Relaxed surfaces of GeGa2Te2 (P-3m1)

Miller indices refer to the conventional cell with roughly a = 4.1 Å, c = 40.4 Å. A slab's termination, or an adsorbate's site, needn't be the most stable one. Unless it was free, the lattice is the bulk crystal's, which may come from another functional.

A (0001) slab (8 Ga, 4 Ge and 8 Te atoms), relaxed in r2SCAN+rVV10 with the first 14 atoms held:
20
Lattice="4.0572 0 0 -2.0286 3.5136 0 0 0 51.1067" pbc="T T F"
Te 0 2.342 12.064
Te 2.029 1.171 15.594
Ga 0 2.342 16.858
Ga 0 2.342 19.284
Te 2.029 1.171 20.548
Te 0 2.342 24.081
Ga 2.029 1.171 25.339
Ge 2.029 1.171 27.766
Ge 0 0 28.559
Ge 0 0 31.011
Ge 0 2.342 31.805
Ga 0 2.342 34.232
Te 2.029 1.171 35.49
Te 0 2.342 39.023
Te 2.029 1.171 7.13
Ga 0 0 8.389
Ga 0 0 10.805
Ga 2.029 1.171 40.287
Ga 2.029 1.171 42.713
Te 0 2.342 43.977

A (0 1 -1 16) slab (48 Ga, 24 Ge and 48 Te atoms), relaxed in r2SCAN+rVV10 with the first 64 atoms held:
120
Lattice="4.0572 0 0 0 69.2152 0 0 0 31.0422" pbc="T T F"
Ga 2.029 9.253 11.568
Te 2.029 26.353 11.852
Te 2.029 48.57 13.042
Te 2.029 57.168 13.117
Te 2.029 42.706 13.176
Te 2.029 13.792 13.279
Ga 2.029 65.67 13.325
Ge 0 0.725 13.403
Ge 2.029 2.139 13.442
Ga 2.029 36.757 13.428
Ga 2.029 51.21 13.382
Ge 0 6.423 13.501
Ge 2.029 7.837 13.539
Ga 2.029 22.298 13.482
Ga 0 41.02 13.515
Ga 0 55.479 13.461
Ga 0 12.107 13.617
Ga 0 26.567 13.561
Te 0 63.985 13.664
Te 0 20.609 13.826
Te 0 35.071 13.767
Te 0 29.207 13.901
Te 0 51.424 15.091
Te 0 45.559 15.226
Te 0 60.021 15.167
Te 0 16.646 15.329
Ga 0 54.064 15.431
Ga 0 68.524 15.375
Ge 2.029 3.578 15.453
Ge 0 4.993 15.492
Ga 0 25.152 15.532
Ga 0 39.611 15.477
Ga 2.029 58.333 15.51
Ge 2.029 9.277 15.55
Ge 0 10.691 15.589
Ga 2.029 29.421 15.611
Ga 2.029 43.874 15.565
Ga 2.029 14.961 15.667
Te 2.029 66.839 15.713
Te 2.029 37.925 15.817
Te 2.029 23.463 15.875
Te 2.029 32.061 15.951
Te 2.029 54.278 17.141
Te 2.029 62.875 17.217
Te 2.029 48.413 17.275
Ga 2.029 2.162 17.425
Te 2.029 19.499 17.378
Ge 0 6.432 17.503
Ge 2.029 7.846 17.542
Ga 2.029 42.464 17.527
Ga 2.029 56.917 17.481
Ge 0 12.13 17.6
Ge 2.029 13.545 17.639
Ga 2.029 28.005 17.582
Ga 0 46.728 17.615
Ga 0 61.187 17.56
Ga 0 17.814 17.717
Ga 0 32.275 17.661
Te 0 0.477 17.763
Te 0 26.317 17.925
Te 0 40.779 17.866
Te 0 34.914 18.001
Te 0 57.131 19.191
Ga 0 5.016 19.474
Te 0 5.229 7.094
Ga 2.029 3.77 7.964
Te 2.029 20.056 8.064
Te 2.029 51.649 8.804
Ge 0 0.623 8.967
Te 2.029 8.112 9.153
Te 2.029 36.793 9.191
Ga 0 20.673 9.508
Ge 2.029 1.975 9.551
Ga 0 6.455 9.561
Te 0 23.329 9.855
Ga 0 35.286 10.038
Ga 0 50.565 10.102
Te 0 39.881 11.089
Te 0 54.381 11.051
Te 0 10.929 11.226
Ge 0 68.714 11.188
Ga 0 48.484 11.332
Ge 2.029 3.581 11.446
Ga 2.029 52.676 11.379
Ge 0 4.983 11.503
Ga 2.029 23.697 11.506
Ga 2.029 38.218 11.506
Ga 0 19.148 11.602
Te 2.029 31.865 11.6
Ga 0 33.41 11.581
Te 2.029 17.565 11.743
Ge 2.029 67.499 11.776
Ge 0 15.985 19.266
Te 0 65.919 19.299
Te 0 51.619 19.442
Ga 2.029 64.337 19.44
Ge 2.029 9.286 19.54
Ga 0 45.266 19.537
Ga 2.029 50.074 19.461
Ga 0 59.787 19.536
Ge 0 10.688 19.596
Ga 0 30.808 19.663
Ga 2.029 35.001 19.71
Te 2.029 3.34 19.816
Ge 2.029 14.77 19.854
Te 2.029 29.104 19.991
Te 2.029 43.604 19.953
Ga 2.029 32.919 20.94
Ga 2.029 48.198 21.004
Te 2.029 60.155 21.187
Ga 2.029 7.814 21.482
Ge 0 12.294 21.491
Ga 2.029 62.811 21.535
Te 0 6.158 21.89
Te 0 46.691 21.851
Ge 2.029 13.646 22.075
Te 0 31.836 22.238
Te 0 63.428 22.979
Ga 0 10.499 23.078
Te 2.029 9.04 23.949

A (0001) slab (8 Ga, 4 Ge and 8 Te atoms), relaxed in r2SCAN+rVV10 with the first 13 atoms held:
20
Lattice="4.0572 0 0 -2.0286 3.5136 0 0 0 51.1038" pbc="T T F"
Ge 0 0 14.061
Ge 0 2.342 14.854
Ga 0 2.342 17.281
Te 2.029 1.171 18.539
Te 0 2.342 22.072
Ga 2.029 1.171 23.336
Ga 2.029 1.171 25.762
Te 0 2.342 27.026
Te 2.029 1.171 30.556
Ga 0 0 31.815
Ga 0 0 34.231
Te 0 2.342 35.49
Te 2.029 1.171 39.02
Te 0 2.342 7.13
Ga 2.029 1.171 8.388
Ge 2.029 1.171 10.815
Ge 0 0 11.609
Ga 0 2.342 40.284
Ga 0 2.342 42.71
Te 2.029 1.171 43.974

A (10-18) slab (32 Ga, 16 Ge and 32 Te atoms), relaxed in r2SCAN+rVV10 with the first 26 atoms held:
80
Lattice="4.0572 0 0 0 49.1976 0 0 0 24.9576" pbc="T T F"
Te 0 33.809 10.181
Ga 2.029 27.865 10.324
Ge 0 38.172 10.364
Ge 2.029 42.156 11.71
Ga 0 3.265 11.75
Ga 2.029 13.57 11.789
Ga 0 23.866 11.821
Ge 2.029 38.154 11.778
Ga 2.029 34.172 11.861
Te 2.029 46.518 11.893
Te 2.029 17.924 11.966
Te 0 28.233 12.007
Te 2.029 22.16 12.06
Te 2.029 6.963 12.897
Te 0 0.89 12.951
Te 2.029 11.198 12.992
Ga 0 5.257 13.137
Te 2.029 31.802 13.064
Ga 2.029 44.148 13.097
Ga 2.029 15.553 13.169
Ga 0 25.857 13.207
Ge 2.029 36.164 13.248
Ge 2.029 40.166 13.179
Ga 2.029 1.258 14.634
Ge 0 40.148 14.594
Te 0 44.511 14.777
Te 2.029 8.979 5.907
Ga 0 8.038 7.144
Te 0 5.321 7.181
Ge 2.029 44.066 7.245
Te 2.029 15.617 7.255
Ga 2.029 18.388 7.294
Te 2.029 36.657 7.322
Ge 2.029 39.506 7.535
Ga 2.029 46.466 7.71
Ga 0 28.024 7.819
Te 0 48.057 8.477
Te 0 19.556 8.64
Te 2.029 29.821 8.593
Ge 0 44.048 8.77
Ga 2.029 5.291 8.874
Ge 0 40.065 8.873
Ga 0 15.517 8.959
Ga 0 36.215 8.985
Te 0 24.016 9.092
Ga 2.029 25.722 9.171
Te 0 8.879 9.731
Te 2.029 2.893 10.07
Te 0 13.142 10.09
Ga 2.029 7.273 10.255
Ga 0 17.482 10.327
Ge 0 42.118 10.266
Ga 0 45.971 10.256
Ga 0 11.641 14.631
Ga 2.029 21.849 14.702
Ga 0 32.349 14.702
Ge 0 36.203 14.692
Te 0 15.981 14.867
Te 2.029 26.229 14.887
Te 0 20.243 15.227
Ga 2.029 3.401 15.787
Te 0 5.107 15.865
Ga 0 13.605 15.999
Ga 0 42.106 15.973
Ga 2.029 23.831 16.084
Ge 0 38.255 16.085
Ge 0 34.272 16.187
Te 0 9.566 16.317
Te 2.029 48.5 16.364
Te 0 30.263 16.48
Ga 0 1.098 17.138
Ga 2.029 31.854 17.248
Ge 2.029 38.814 17.423
Te 2.029 41.663 17.636
Ga 2.029 10.734 17.663
Te 2.029 13.505 17.702
Ge 2.029 34.254 17.713
Ga 0 21.084 17.814
Te 0 23.801 17.776
Te 2.029 20.144 19.051
